Relaxed structures from a DFT study of interstitial Zn in Ge (Fd-3m); at the measured lattice

They can include metastable forms, forms that only their symmetry keeps from distorting, and reference structures, such as a clean host or a free molecule. Many lattices were held, and may come from another functional. Learned potentials proposed many of the starting structures, and made any amorphous part.

A supercell with the defect (216 Ge and 1 Zn atoms, charge +2), relaxed in r2SCAN:
217
Lattice="-16.9712 0.0001 0 -0.0001 16.9732 0 0 0 -16.9735" pbc="T T T"
Ge -16.244 0.688 -16.282
Ge -10.603 0.702 -16.271
Ge -4.97 0.719 -16.284
Ge -13.412 3.523 -16.29
Ge -7.783 3.54 -16.272
Ge -2.141 3.556 -16.283
Ge -16.277 6.387 -16.288
Ge -10.601 6.369 -16.27
Ge -4.961 6.374 -16.276
Ge -13.432 9.199 -16.27
Ge -7.781 9.196 -16.268
Ge -2.127 9.198 -16.272
Ge -16.261 12.018 -16.271
Ge -10.606 12.021 -16.268
Ge -4.954 12.017 -16.268
Ge -13.426 14.841 -16.276
Ge -7.784 14.848 -16.268
Ge -2.109 14.83 -16.286
Ge -12.005 2.125 -14.855
Ge -6.378 2.121 -14.854
Ge -0.707 2.123 -14.904
Ge -14.774 5.025 -14.925
Ge -9.19 4.956 -14.857
Ge -3.547 4.963 -14.865
Ge -12.008 7.793 -14.861
Ge -6.367 7.784 -14.854
Ge -0.704 7.796 -14.855
Ge -14.845 10.611 -14.857
Ge -9.191 10.61 -14.857
Ge -3.539 10.607 -14.855
Ge -12.017 13.434 -14.854
Ge -6.374 13.427 -14.859
Ge -0.708 13.424 -14.853
Ge -3.605 16.196 -14.916
Ge -14.838 16.255 -14.865
Ge -9.193 16.263 -14.855
Ge -2.183 0.645 -13.497
Ge -13.421 0.688 -13.458
Ge -16.199 3.6 -13.504
Ge -4.966 3.554 -13.456
Ge -2.141 6.381 -13.458
Ge -16.247 14.837 -13.456
Ge -7.788 0.705 -13.438
Ge -10.598 3.538 -13.439
Ge -13.412 6.389 -13.424
Ge -7.783 6.37 -13.441
Ge -16.263 9.203 -13.439
Ge -10.602 9.2 -13.435
Ge -4.956 9.196 -13.44
Ge -13.432 12.019 -13.441
Ge -7.785 12.018 -13.435
Ge -2.124 12.013 -13.437
Ge -10.606 14.846 -13.441
Ge -4.974 14.828 -13.42
Ge -14.798 2.123 -12.024
Ge -9.192 2.123 -12.024
Ge -3.588 2.12 -12.021
Zn -0.706 2.123 -12.023
Ge -12.005 4.954 -12.025
Ge -6.377 4.952 -12.023
Ge -0.706 5.002 -12.025
Ge -14.846 7.796 -12.025
Ge -9.191 7.783 -12.024
Ge -3.536 7.793 -12.022
Ge -12.019 10.611 -12.024
Ge -6.367 10.608 -12.023
Ge -0.707 10.609 -12.023
Ge -14.849 13.425 -12.022
Ge -9.195 13.435 -12.024
Ge -3.539 13.421 -12.022
Ge -0.708 16.215 -12.019
Ge -12.008 16.267 -12.022
Ge -6.381 16.263 -12.022
Ge -10.6 0.706 -10.606
Ge -4.969 0.683 -10.585
Ge -7.787 3.536 -10.606
Ge -13.42 3.557 -10.59
Ge -16.244 6.38 -10.59
Ge -10.602 6.37 -10.603
Ge -4.97 6.383 -10.621
Ge -13.43 9.199 -10.603
Ge -7.783 9.196 -10.607
Ge -2.124 9.201 -10.606
Ge -16.264 12.014 -10.606
Ge -10.604 12.017 -10.607
Ge -4.959 12.014 -10.6
Ge -13.416 14.83 -10.621
Ge -7.787 14.843 -10.601
Ge -2.146 14.833 -10.585
Ge -16.202 0.643 -10.545
Ge -2.185 3.597 -10.546
Ge -12.008 2.122 -9.194
Ge -6.38 2.121 -9.192
Ge -14.837 4.963 -9.183
Ge -9.192 4.954 -9.191
Ge -12.015 7.785 -9.193
Ge -6.374 7.789 -9.187
Ge -0.707 7.793 -9.194
Ge -14.846 10.609 -9.191
Ge -9.192 10.608 -9.193
Ge -3.54 10.607 -9.19
Ge -12.011 13.427 -9.188
Ge -6.371 13.431 -9.191
Ge -0.708 13.421 -9.191
Ge -9.195 16.262 -9.19
Ge -3.55 16.252 -9.18
Ge -0.709 2.119 -9.143
Ge -3.604 5.016 -9.123
Ge -14.783 16.196 -9.123
Ge -13.416 0.72 -7.758
Ge -7.786 0.699 -7.772
Ge -2.146 0.684 -7.761
Ge -10.604 3.539 -7.774
Ge -4.973 3.519 -7.756
Ge -16.246 3.554 -7.765
Ge -13.426 6.375 -7.769
Ge -7.783 6.367 -7.775
Ge -2.109 6.385 -7.758
Ge -16.261 9.197 -7.774
Ge -10.606 9.195 -7.776
Ge -4.955 9.195 -7.774
Ge -13.434 12.018 -7.776
Ge -7.784 12.017 -7.774
Ge -2.13 12.015 -7.771
Ge -16.282 14.828 -7.756
Ge -10.606 14.847 -7.775
Ge -4.964 14.838 -7.766
Ge -14.848 2.121 -6.352
Ge -9.194 2.122 -6.363
Ge -12.016 4.953 -6.362
Ge -6.374 4.958 -6.355
Ge -0.707 4.952 -6.352
Ge -14.847 7.785 -6.362
Ge -9.193 7.783 -6.364
Ge -3.542 7.79 -6.355
Ge -12.018 10.608 -6.364
Ge -6.367 10.609 -6.362
Ge -0.707 10.608 -6.363
Ge -14.842 13.427 -6.355
Ge -9.193 13.435 -6.362
Ge -3.539 13.431 -6.359
Ge -12.011 16.26 -6.355
Ge -6.371 16.264 -6.359
Ge -3.538 2.121 -6.349
Ge -0.708 16.264 -6.349
Ge -16.264 0.705 -4.942
Ge -10.603 0.706 -4.945
Ge -4.958 0.699 -4.943
Ge -13.431 3.54 -4.947
Ge -7.784 3.533 -4.945
Ge -2.124 3.536 -4.942
Ge -16.26 6.369 -4.946
Ge -10.605 6.367 -4.949
Ge -4.954 6.367 -4.945
Ge -13.434 9.196 -4.949
Ge -7.781 9.193 -4.948
Ge -2.122 9.197 -4.945
Ge -16.266 12.017 -4.945
Ge -10.608 12.021 -4.948
Ge -4.956 12.018 -4.945
Ge -13.434 14.848 -4.946
Ge -7.784 14.846 -4.945
Ge -2.13 14.843 -4.943
Ge -12.018 2.123 -3.538
Ge -6.367 2.122 -3.536
Ge -0.707 2.122 -3.537
Ge -14.844 4.956 -3.539
Ge -9.191 4.956 -3.538
Ge -3.539 4.954 -3.536
Ge -12.017 7.784 -3.54
Ge -6.366 7.783 -3.536
Ge -0.706 7.783 -3.538
Ge -14.845 10.61 -3.538
Ge -9.192 10.609 -3.537
Ge -3.537 10.608 -3.536
Ge -12.018 13.436 -3.536
Ge -6.367 13.434 -3.536
Ge -0.707 13.435 -3.535
Ge -14.846 16.263 -3.536
Ge -9.192 16.264 -3.535
Ge -3.54 16.262 -3.535
Ge -13.43 0.702 -2.126
Ge -7.783 0.706 -2.124
Ge -2.124 0.705 -2.129
Ge -16.263 3.537 -2.131
Ge -10.602 3.534 -2.127
Ge -4.956 3.539 -2.125
Ge -13.432 6.369 -2.127
Ge -7.781 6.367 -2.123
Ge -2.127 6.37 -2.127
Ge -16.266 9.199 -2.126
Ge -10.607 9.195 -2.123
Ge -4.954 9.195 -2.123
Ge -13.434 12.02 -2.123
Ge -7.781 12.02 -2.121
Ge -2.123 12.017 -2.125
Ge -16.261 14.846 -2.125
Ge -10.606 14.848 -2.123
Ge -4.955 14.846 -2.123
Ge -14.847 2.124 -0.724
Ge -9.191 2.123 -0.711
Ge -3.537 2.121 -0.722
Ge -12.008 4.96 -0.72
Ge -6.368 4.953 -0.713
Ge -0.704 4.954 -0.724
Ge -14.841 7.792 -0.719
Ge -9.189 7.785 -0.712
Ge -3.536 7.784 -0.713
Ge -12.017 10.612 -0.712
Ge -6.366 10.608 -0.711
Ge -0.706 10.61 -0.71
Ge -14.847 13.434 -0.713
Ge -9.193 13.436 -0.711
Ge -3.542 13.427 -0.717
Ge -12.016 16.266 -0.712
Ge -6.374 16.259 -0.716
Ge -0.708 16.265 -0.721

A supercell with the defect (440 Ge and 1 Zn atoms, charge +2), relaxed in r2SCAN:
441
Lattice="-14.1427 8.4867 16.9735 -8.4855 -16.9732 -14.1446 5.6571 -5.6578 22.6313" pbc="T T T"
Ge -7.779 -13.436 -10.61
Ge -12.021 -14.852 -9.194
Ge -7.788 -16.257 -7.79
Ge -10.61 -13.435 -7.782
Ge -6.375 -17.67 -6.375
Ge -9.195 -14.849 -6.364
Ge -12.021 -12.021 -6.364
Ge -6.363 -12.021 -6.364
Ge -13.436 -13.436 -4.952
Ge -7.782 -13.433 -4.954
Ge -10.608 -10.607 -4.952
Ge -4.952 -10.606 -4.951
Ge -12.023 -14.85 -3.534
Ge -6.366 -14.841 -3.533
Ge -14.848 -12.025 -3.534
Ge -9.194 -12.02 -3.535
Ge -12.02 -9.194 -3.535
Ge -6.365 -9.193 -3.535
Ge -3.536 -6.365 -3.535
Ge -7.797 -16.249 -2.137
Ge -10.61 -13.435 -2.124
Ge -4.951 -13.431 -2.122
Ge -13.436 -10.608 -2.122
Ge -7.779 -10.608 -2.123
Ge -10.607 -7.779 -2.122
Ge -4.951 -7.78 -2.122
Ge -2.122 -4.951 -2.122
Ge -9.199 -14.845 -0.7
Ge -12.022 -12.021 -0.705
Ge -6.365 -12.021 -0.705
Ge -14.849 -9.195 -0.705
Ge -9.192 -9.193 -0.706
Ge -3.534 -9.194 -0.707
Ge -6.363 -6.365 -0.706
Ge -3.535 -3.536 -0.706
Ge -6.429 -17.615 -0.641
Ge -10.609 -16.267 0.707
Ge -4.935 -16.247 0.725
Ge -13.437 -13.438 0.706
Ge -7.779 -13.435 0.708
Ge -16.266 -10.608 0.707
Ge -10.608 -10.608 0.706
Ge -4.949 -10.608 0.707
Ge -13.437 -7.779 0.707
Ge -7.779 -7.78 0.706
Ge -2.121 -7.779 0.706
Ge -10.609 -4.95 0.707
Ge -4.951 -4.951 0.706
Ge -2.123 -2.122 0.706
Ge -9.201 -17.675 2.131
Ge -12.022 -14.85 2.123
Ge -6.37 -14.844 2.131
Ge -14.849 -12.021 2.122
Ge -9.194 -12.021 2.124
Ge -3.537 -12.023 2.122
Ge -17.676 -9.194 2.122
Ge -12.021 -9.192 2.122
Ge -6.364 -9.194 2.121
Ge -14.848 -6.365 2.122
Ge -9.192 -6.364 2.122
Ge -3.536 -6.366 2.12
Ge -6.364 -3.535 2.123
Ge -0.708 -3.537 2.12
Ge -3.535 -0.706 2.122
Ge -4.95 -19.096 3.542
Ge -7.78 -16.266 3.539
Ge -10.607 -13.438 3.536
Ge -4.949 -13.434 3.539
Ge -19.093 -10.607 3.534
Ge -13.434 -10.609 3.534
Ge -7.778 -10.608 3.535
Ge -2.122 -10.608 3.536
Ge -21.923 -7.779 3.535
Ge -16.264 -7.779 3.534
Ge -10.606 -7.78 3.535
Ge -4.951 -7.779 3.535
Ge -13.435 -4.95 3.534
Ge -7.777 -4.951 3.535
Ge -2.125 -4.949 3.533
Ge -10.606 -2.122 3.535
Ge -4.95 -2.121 3.535
Ge -2.122 0.708 3.534
Ge -17.678 -12.023 4.947
Ge -12.02 -12.022 4.949
Ge -20.507 -9.193 4.949
Ge -14.847 -9.193 4.947
Ge -9.19 -9.192 4.95
Ge -3.538 -9.194 4.95
Ge -17.677 -6.364 4.948
Ge -12.019 -6.364 4.948
Ge -0.716 -6.371 4.943
Ge -14.848 -3.535 4.949
Ge -9.191 -3.536 4.95
Ge -0.709 -0.707 4.949
Ge -3.535 -20.509 4.955
Ge -6.364 -17.679 4.954
Ge -3.536 -14.852 4.953
Ge -9.194 -14.849 4.952
Ge -6.365 -12.02 4.952
Ge -6.363 -6.365 4.951
Ge -3.536 -3.537 4.951
Ge -6.364 -0.708 4.951
Ge 0.688 -4.936 6.346
Ge -10.606 -16.268 6.363
Ge -4.95 -16.265 6.367
Ge -13.432 -13.441 6.36
Ge -7.778 -13.438 6.365
Ge -2.121 -13.437 6.367
Ge -16.264 -10.608 6.358
Ge -10.603 -10.611 6.361
Ge -4.951 -10.608 6.365
Ge -19.097 -7.775 6.36
Ge -13.435 -7.778 6.36
Ge -7.777 -7.78 6.365
Ge -2.126 -7.779 6.365
Ge -4.951 -4.951 6.365
Ge -16.267 -4.946 6.361
Ge -10.607 -4.949 6.363
Ge -13.436 -2.121 6.364
Ge -7.78 -2.121 6.364
Ge -2.125 -2.119 6.362
Ge -4.951 0.708 6.364
Ge -9.193 -17.68 7.78
Ge -3.536 -17.68 7.781
Ge -12.017 -14.85 7.777
Ge -6.365 -14.851 7.781
Ge -14.848 -12.022 7.77
Ge -9.19 -12.021 7.779
Ge -3.538 -12.024 7.779
Ge -17.677 -9.192 7.767
Ge -12.01 -9.188 7.771
Ge -6.364 -9.193 7.78
Ge -0.716 -9.202 7.774
Ge -20.505 -6.362 7.777
Ge -14.843 -6.355 7.77
Ge -9.189 -6.363 7.778
Ge -3.537 -6.366 7.779
Ge -17.676 -3.535 7.779
Ge -12.019 -3.533 7.778
Ge -6.363 -3.536 7.78
Ge -0.718 -3.538 7.779
Ge -14.848 -0.708 7.78
Ge -9.193 -0.706 7.78
Ge -3.536 -0.708 7.781
Ge -6.363 2.121 7.781
Ge -4.952 -19.094 9.193
Ge -7.778 -16.268 9.193
Ge -2.123 -16.266 9.194
Ge -10.603 -13.441 9.191
Ge -4.95 -13.439 9.194
Ge -19.115 -10.587 9.176
Ge -13.414 -10.623 9.173
Ge -7.778 -10.609 9.194
Ge -2.125 -10.612 9.196
Ge -16.28 -7.759 9.173
Ge -10.603 -7.777 9.193
Ge -4.951 -7.779 9.195
Ge 0.687 -7.8 9.211
Ge -2.127 -4.95 9.194
Ge -19.096 -4.948 9.19
Ge -13.435 -4.946 9.192
Ge -7.779 -4.949 9.195
Ge -16.265 -2.122 9.194
Ge -10.608 -2.12 9.194
Ge -4.952 -2.12 9.194
Ge 0.69 -2.102 9.174
Ge -13.436 0.706 9.194
Ge -7.779 0.707 9.193
Ge -2.126 0.711 9.191
Ge -14.78 -9.124 10.54
Ge -3.535 -20.508 10.609
Ge -6.362 -17.68 10.609
Ge -9.19 -14.851 10.61
Ge -3.533 -14.852 10.609
Ge -17.677 -12.022 10.557
Ge -12.01 -12.021 10.609
Ge -6.363 -12.022 10.61
Ge -0.706 -12.025 10.608
Ge -9.191 -9.191 10.607
Ge -3.537 -9.194 10.609
Ge -17.675 -6.354 10.609
Ge -12.012 -6.355 10.602
Ge -6.365 -6.364 10.608
Ge -0.719 -6.365 10.609
Ge -14.847 -3.533 10.607
Ge -9.192 -3.534 10.608
Ge -3.54 -3.536 10.609
Ge 2.068 -3.538 10.61
Ge -17.677 -0.707 10.609
Ge -12.02 -0.707 10.609
Ge -6.366 -0.707 10.609
Ge -0.718 -0.706 10.611
Ge -14.848 2.12 10.609
Ge -9.191 2.12 10.61
Ge -7.777 -19.095 12.021
Ge -10.604 -16.269 12.019
Ge -4.949 -16.266 12.022
Ge -13.421 -13.457 12.001
Ge -7.778 -13.438 12.021
Ge -2.121 -13.438 12.023
Ge -10.601 -10.608 12.023
Ge -4.951 -10.609 12.022
Ge 0.704 -10.613 12.026
Ge -16.201 -10.546 11.956
Ge -19.114 -7.763 12.001
Ge -13.415 -7.759 12.038
Ge -7.779 -7.779 12.023
Ge -2.126 -7.784 12.027
Ge -4.953 -4.951 12.023
Ge 0.69 -4.973 12.045
Ge -16.264 -4.943 12.022
Ge -10.604 -4.947 12.024
Ge -13.436 -2.121 12.024
Ge -7.779 -2.122 12.022
Ge -2.128 -2.123 12.023
Ge -16.266 0.708 12.024
Ge -10.607 0.707 12.023
Ge -4.951 0.706 12.021
Ge -13.438 3.533 12.027
Ge -7.779 3.535 12.023
Ge -9.191 -17.681 13.439
Ge -3.535 -17.681 13.437
Ge -12.012 -14.852 13.439
Ge -6.364 -14.852 13.438
Ge -0.706 -14.853 13.437
Zn -17.676 -12.016 13.435
Ge -14.8 -12.023 13.437
Ge -9.189 -12.022 13.438
Ge -3.536 -12.023 13.437
Ge -12.008 -9.192 13.436
Ge -6.363 -9.193 13.438
Ge -0.71 -9.198 13.438
Ge -17.677 -9.142 13.436
Ge -14.849 -6.353 13.436
Ge -9.19 -6.363 13.436
Ge -3.537 -6.364 13.438
Ge -17.679 -3.532 13.438
Ge -12.02 -3.534 13.438
Ge -6.363 -3.536 13.437
Ge -0.718 -3.535 13.439
Ge -14.851 -0.706 13.438
Ge -9.192 -0.707 13.438
Ge -3.536 -0.706 13.439
Ge -12.021 2.12 13.439
Ge -6.363 2.122 13.439
Ge -9.192 4.949 13.439
Ge 2.108 -6.378 13.45
Ge -7.778 -16.266 14.851
Ge -2.123 -16.265 14.851
Ge -16.205 -13.499 14.912
Ge -10.601 -13.437 14.851
Ge -4.95 -13.437 14.851
Ge 0.705 -13.438 14.852
Ge -13.42 -10.587 14.871
Ge -7.776 -10.608 14.852
Ge -2.125 -10.611 14.854
Ge -19.154 -10.549 14.912
Ge -16.243 -7.764 14.871
Ge -10.602 -7.776 14.854
Ge -4.949 -7.78 14.852
Ge 0.694 -7.79 14.863
Ge -7.777 -4.951 14.852
Ge -2.125 -4.955 14.855
Ge -13.433 -4.947 14.855
Ge -16.265 -2.12 14.852
Ge -10.607 -2.122 14.851
Ge -4.95 -2.122 14.851
Ge 0.689 -2.137 14.871
Ge -13.438 0.707 14.852
Ge -7.779 0.707 14.85
Ge -10.609 3.536 14.852
Ge -13.437 6.364 14.852
Ge -14.786 -14.918 16.334
Ge -9.19 -14.853 16.268
Ge -3.535 -14.85 16.267
Ge -17.68 -12.026 16.318
Ge -12.011 -12.025 16.266
Ge -6.363 -12.023 16.267
Ge -0.707 -12.023 16.267
Ge -14.839 -9.183 16.277
Ge -9.19 -9.194 16.266
Ge -3.536 -9.194 16.267
Ge 2.12 -9.197 16.27
Ge -17.679 -6.354 16.266
Ge -12.018 -6.362 16.266
Ge -6.363 -6.366 16.265
Ge -0.711 -6.365 16.271
Ge -14.849 -3.533 16.267
Ge -9.192 -3.535 16.265
Ge -3.537 -3.536 16.266
Ge 2.121 -3.536 16.278
Ge -12.021 -0.706 16.266
Ge -6.365 -0.707 16.266
Ge -14.848 2.122 16.266
Ge -9.192 2.123 16.267
Ge -12.019 4.95 16.266
Ge -10.604 -16.268 17.681
Ge -13.417 -13.422 17.699
Ge -7.778 -13.438 17.68
Ge -2.123 -13.437 17.68
Ge -16.245 -10.59 17.693
Ge -10.605 -10.604 17.683
Ge -4.95 -10.61 17.681
Ge 0.704 -10.611 17.683
Ge -13.426 -7.769 17.689
Ge -7.779 -7.778 17.681
Ge -2.124 -7.782 17.683
Ge 3.53 -7.783 17.685
Ge -4.951 -4.951 17.68
Ge 0.703 -4.956 17.685
Ge -16.26 -4.947 17.683
Ge -10.605 -4.949 17.682
Ge -13.434 -2.121 17.681
Ge -7.778 -2.122 17.68
Ge -2.126 -2.124 17.683
Ge -10.606 0.707 17.68
Ge -4.95 0.706 17.68
Ge -13.435 3.537 17.679
Ge -7.777 3.535 17.679
Ge -12.013 -14.859 19.104
Ge -14.85 -12.024 19.106
Ge -9.19 -12.024 19.097
Ge -3.535 -12.023 19.096
Ge -17.679 -9.194 19.106
Ge -12.019 -9.193 19.098
Ge -6.363 -9.194 19.096
Ge -0.706 -9.194 19.097
Ge -14.85 -6.362 19.098
Ge -9.193 -6.364 19.096
Ge -3.535 -6.365 19.097
Ge 2.122 -6.365 19.098
Ge -12.022 -3.537 19.095
Ge -6.365 -3.535 19.095
Ge -0.707 -3.535 19.098
Ge -14.851 -0.709 19.093
Ge -9.193 -0.708 19.094
Ge -3.537 -0.705 19.096
Ge -12.022 2.119 19.093
Ge -6.363 2.121 19.094
Ge -16.266 -13.437 20.515
Ge -10.605 -13.435 20.513
Ge -13.433 -10.605 20.512
Ge -7.779 -10.607 20.51
Ge -2.122 -10.608 20.51
Ge -16.26 -7.777 20.513
Ge -10.606 -7.778 20.511
Ge -4.951 -7.779 20.51
Ge 0.707 -7.78 20.511
Ge -7.778 -4.95 20.509
Ge -2.122 -4.951 20.511
Ge 3.535 -4.951 20.511
Ge -13.433 -4.95 20.511
Ge -10.605 -2.125 20.507
Ge -4.949 -2.124 20.508
Ge 0.707 -2.122 20.511
Ge -13.437 0.706 20.506
Ge -7.775 0.703 20.506
Ge -10.608 3.536 20.503
Ge -13.44 6.369 20.505
Ge -14.849 -14.852 21.927
Ge -12.022 -12.023 21.926
Ge -6.365 -12.023 21.925
Ge -14.849 -9.194 21.926
Ge -9.193 -9.194 21.925
Ge -3.536 -9.194 21.925
Ge -12.021 -6.365 21.925
Ge -6.365 -6.365 21.925
Ge -0.708 -6.365 21.925
Ge 4.951 -6.365 21.926
Ge -14.85 -3.538 21.924
Ge -9.193 -3.538 21.924
Ge -3.536 -3.536 21.925
Ge 2.121 -3.536 21.925
Ge -12.027 -0.716 21.918
Ge -6.364 -0.71 21.921
Ge -9.193 2.12 21.914
Ge -12.023 4.949 21.912
Ge -13.436 -13.437 23.339
Ge -16.264 -10.608 23.34
Ge -10.607 -10.609 23.338
Ge -13.435 -7.779 23.34
Ge -7.779 -7.78 23.338
Ge -2.123 -7.779 23.338
Ge -10.606 -4.951 23.339
Ge -4.95 -4.952 23.337
Ge 0.705 -4.951 23.338
Ge -13.436 -2.125 23.339
Ge -7.775 -2.125 23.336
Ge -2.12 -2.124 23.337
Ge -10.591 0.688 23.321
Ge -4.94 0.697 23.328
Ge -7.757 3.514 23.323
Ge -12.086 2.056 24.69
Ge -6.354 2.11 24.743
Ge -14.849 -12.022 24.755
Ge -12.02 -9.194 24.754
Ge -6.362 -9.194 24.753
Ge -14.851 -6.365 24.754
Ge -9.192 -6.365 24.754
Ge -3.534 -6.365 24.754
Ge -12.024 -3.539 24.752
Ge -6.363 -3.537 24.754
Ge -0.705 -3.537 24.754
Ge -9.194 -0.72 24.754
Ge -3.532 -0.709 24.754
Ge -7.76 0.692 26.148
Ge -10.666 3.476 26.109
Ge -13.437 -10.608 26.166
Ge -10.608 -7.78 26.166
Ge -13.437 -4.952 26.168
Ge -7.779 -4.952 26.165
Ge -2.12 -4.951 26.166
Ge -10.609 -2.129 26.168
Ge -4.947 -2.125 26.163
Ge -14.849 -9.192 27.582
Ge -12.02 -6.365 27.583
Ge -6.364 -6.365 27.582
Ge -9.192 -3.539 27.583
Ge -3.535 -3.538 27.583
Ge -12.021 -0.719 27.582
Ge -6.363 -0.717 27.584
Ge -9.194 2.069 27.585
Ge -13.435 -7.779 28.996
Ge -10.607 -4.952 28.996
Ge -4.95 -4.951 28.995
Ge -7.779 -2.128 28.995
Ge -2.119 -2.125 28.994
Ge -10.631 0.691 29.019
Ge -4.932 0.689 28.982
Ge -12.02 -3.539 30.411
Ge -6.362 -3.539 30.412
Ge -9.192 -0.719 30.412
Ge -3.527 -0.716 30.417
Ge -10.613 -2.125 31.828
Ge -4.95 -2.126 31.825
Ge -7.797 0.688 31.845
Ge -10.631 3.513 31.84
Ge -6.358 -0.716 33.248
Ge -9.193 2.121 33.253
Ge -4.951 0.707 34.657
Ge -9.192 -0.707 36.071
